Relaxed structures: Pa-3 PdSb2(100) on P212121 GeF2(011)

2 cells of PdSb2(100) on 2 of GeF2(011), with [01-1] along [100]; the film is strained by +2.8% and −4.0% in the plane and +1.0% along its normal. The learned potential PET-MAD placed the film on the substrate, for up to three pairs of terminations. DFT then relaxed up to 6 Å on each side of the interface, with the rest of the substrate held and the rest of the film rigid, and the same atoms of each slab alone.

The interface (80 F, 40 Ge, 16 Pd and 32 Sb atoms), relaxed in r2SCAN+rVV10:
168
Lattice="8.8204 0 0 0 9.4416 0 0 0 48" pbc="T T F"
F 0.352 3.98 7.04
F 4.762 3.98 7.04
Ge 1.312 5.535 7.004
Ge 5.723 5.535 7.004
F 1.909 8.499 7.211
F 6.319 8.499 7.211
F 0.213 1.136 7.536
F 4.623 1.136 7.536
Ge 3.218 2.316 7.901
Ge 7.628 2.316 7.901
F 4.376 6.393 7.928
F 8.786 6.393 7.928
Ge 1.007 8.966 8.661
Ge 5.417 8.966 8.661
F 2.07 5.08 8.812
F 6.48 5.08 8.812
F 2.417 0.841 9.075
F 6.827 0.841 9.075
F 4.08 2.845 9.493
F 8.491 2.845 9.493
F 2.612 7.481 9.788
F 7.022 7.481 9.788
Ge 3.391 5.87 10.032
Ge 7.801 5.87 10.032
Ge 1.103 2.68 11.142
Ge 5.514 2.68 11.142
F 0.314 1.006 11.419
F 4.724 1.006 11.419
F 1.893 5.616 11.581
F 6.303 5.616 11.581
F 0.178 7.766 11.932
F 4.588 7.766 11.932
F 4.232 3.471 12.205
F 8.643 3.471 12.205
Ge 3.283 9.053 12.243
Ge 7.694 9.053 12.243
Ge 1.078 6.041 13.243
Ge 5.488 6.041 13.243
F 2.027 2.182 13.281
F 6.438 2.182 13.281
F 2.383 7.328 13.554
F 6.793 7.328 13.554
F 4.098 0.055 13.899
F 8.509 0.055 13.899
F 2.517 4.692 14.029
F 6.927 4.692 14.029
Ge 3.332 3.003 14.32
Ge 7.742 3.003 14.32
Ge 1.127 9.347 15.453
Ge 5.537 9.347 15.453
F 0.312 7.657 15.744
F 4.722 7.657 15.744
F 1.893 2.853 15.874
F 6.303 2.853 15.874
F 0.178 5.021 16.22
F 4.588 5.021 16.22
F 4.232 0.726 16.492
F 8.643 0.726 16.492
Ge 3.283 6.309 16.53
Ge 7.694 6.309 16.53
Ge 1.078 3.296 17.53
Ge 5.488 3.296 17.53
F 2.027 8.879 17.568
F 6.438 8.879 17.568
F 2.383 4.584 17.841
F 6.793 4.584 17.841
F 4.098 6.752 18.186
F 8.509 6.752 18.186
F 2.517 1.948 18.317
F 6.927 1.948 18.317
Ge 3.332 0.259 18.607
Ge 7.742 0.259 18.607
Ge 1.127 6.602 19.74
Ge 5.537 6.602 19.74
F 0.312 4.913 20.031
F 4.722 4.913 20.031
F 1.893 0.109 20.161
F 6.303 0.109 20.161
F 0.178 2.277 20.507
F 4.588 2.277 20.507
Ge 3.283 3.565 20.818
Ge 7.694 3.565 20.818
F 4.232 7.424 20.779
F 8.643 7.424 20.779
Ge 1.078 0.552 21.817
Ge 5.488 0.552 21.817
F 2.027 6.135 21.855
F 6.438 6.135 21.855
F 2.377 1.829 22.121
F 6.794 1.815 22.118
F 4.092 4.003 22.467
F 8.497 4.003 22.469
F 2.546 8.647 22.581
F 6.93 8.602 22.611
Ge 7.734 6.939 22.889
Ge 3.318 6.963 22.89
Ge 1.191 3.8 24.018
Ge 5.61 3.777 23.975
F 0.441 2.168 24.25
F 4.802 2.169 24.261
F 6.299 6.739 24.511
F 1.894 6.82 24.454
F 4.633 8.789 24.923
F 0.276 8.892 24.895
F 4.3 4.613 25.077
F 8.684 4.538 25.232
Ge 3.236 0.682 25.287
Ge 7.686 0.731 25.291
F 2.237 3.261 26.016
Ge 1.024 7.331 26.047
F 6.528 3.27 26.078
Ge 5.478 7.327 26.09
F 6.92 8.485 26.353
F 2.44 8.475 26.453
F 4.109 1.098 26.779
F 8.493 1.175 26.815
F 2.556 5.729 26.763
Ge 7.877 4.079 27.035
Ge 3.513 4.187 26.984
F 6.991 5.669 26.951
Sb 5.082 2.321 29.545
Sb 0.648 7.063 29.535
Sb 1.944 3.724 29.625
Sb 6.391 8.45 29.607
Pd 7.253 1.342 30.491
Pd 2.837 1.393 30.504
Pd 2.82 6.064 30.506
Pd 7.236 6.104 30.5
Sb 0.625 0.086 31.026
Sb 8.276 3.725 30.998
Sb 5.023 4.807 31.02
Sb 3.877 8.446 30.986
Sb 5.733 1.588 32.673
Sb 2.483 2.8 32.71
Sb 1.333 6.316 32.697
Sb 6.882 7.537 32.686
Pd 0.288 3.946 33.533
Pd 4.74 3.95 33.533
Pd 0.324 8.674 33.534
Pd 4.69 8.666 33.535
Sb 8.045 1.603 34.329
Sb 3.644 6.325 34.338
Sb 2.51 0.47 34.363
Sb 6.925 5.203 34.352
Sb 4.72 2.812 35.938
Sb 0.309 7.533 35.938
Sb 1.438 3.958 35.961
Sb 5.848 8.678 35.961
Pd 2.531 1.594 36.785
Pd 6.905 1.574 36.769
Pd 2.495 6.295 36.769
Pd 6.941 6.315 36.785
Sb 0.3 0.439 37.637
Sb 7.92 3.934 37.623
Sb 4.71 5.159 37.637
Sb 3.51 8.655 37.623
Sb 6.082 1.33 39.335
Sb 2.838 2.44 39.321
Sb 1.672 6.051 39.335
Sb 7.248 7.161 39.321
Pd 0.596 3.683 39.789
Pd 5.073 3.728 39.818
Pd 0.663 8.449 39.818
Pd 5.006 8.404 39.789
Sb 8.602 1.346 40.748
Sb 4.192 6.067 40.748
Sb 2.869 0.017 40.868
Sb 7.279 4.738 40.868

The strained slab of Pa-3 PdSb2(100) alone (16 Pd and 32 Sb atoms), relaxed in r2SCAN+rVV10:
48
Lattice="8.8204 0 0 0 9.4416 0 0 0 25.6" pbc="T T F"
Sb 5.126 2.303 7.179
Sb 2.048 3.696 7.247
Sb 0.716 7.024 7.179
Sb 6.458 8.417 7.247
Pd 7.296 1.309 8.163
Pd 2.899 1.355 8.175
Pd 2.886 6.03 8.163
Pd 7.309 6.075 8.175
Sb 8.36 3.687 8.63
Sb 3.95 8.408 8.63
Sb 0.68 0.051 8.677
Sb 5.091 4.772 8.677
Sb 5.786 1.573 10.334
Sb 2.523 2.793 10.346
Sb 1.376 6.294 10.334
Sb 6.933 7.513 10.346
Pd 0.329 3.928 11.182
Pd 4.782 3.932 11.186
Pd 4.739 8.649 11.182
Pd 0.372 8.653 11.186
Sb 2.558 0.459 12.006
Sb 8.094 1.586 11.982
Sb 6.968 5.179 12.007
Sb 3.683 6.307 11.982
Sb 4.766 2.794 13.587
Sb 1.484 3.94 13.61
Sb 0.356 7.515 13.587
Sb 5.895 8.661 13.61
Pd 2.577 1.576 14.434
Pd 6.952 1.556 14.418
Pd 2.542 6.277 14.418
Pd 6.988 6.297 14.434
Sb 0.347 0.421 15.286
Sb 7.967 3.917 15.272
Sb 4.757 5.141 15.286
Sb 3.557 8.637 15.272
Sb 6.129 1.312 16.984
Sb 2.885 2.422 16.97
Sb 1.719 6.033 16.984
Sb 7.295 7.143 16.97
Pd 0.643 3.666 17.438
Pd 5.053 8.386 17.438
Pd 5.12 3.71 17.467
Pd 0.71 8.431 17.467
Sb 8.649 1.328 18.397
Sb 4.239 6.049 18.397
Sb 2.916 -0.001 18.517
Sb 7.326 4.72 18.517
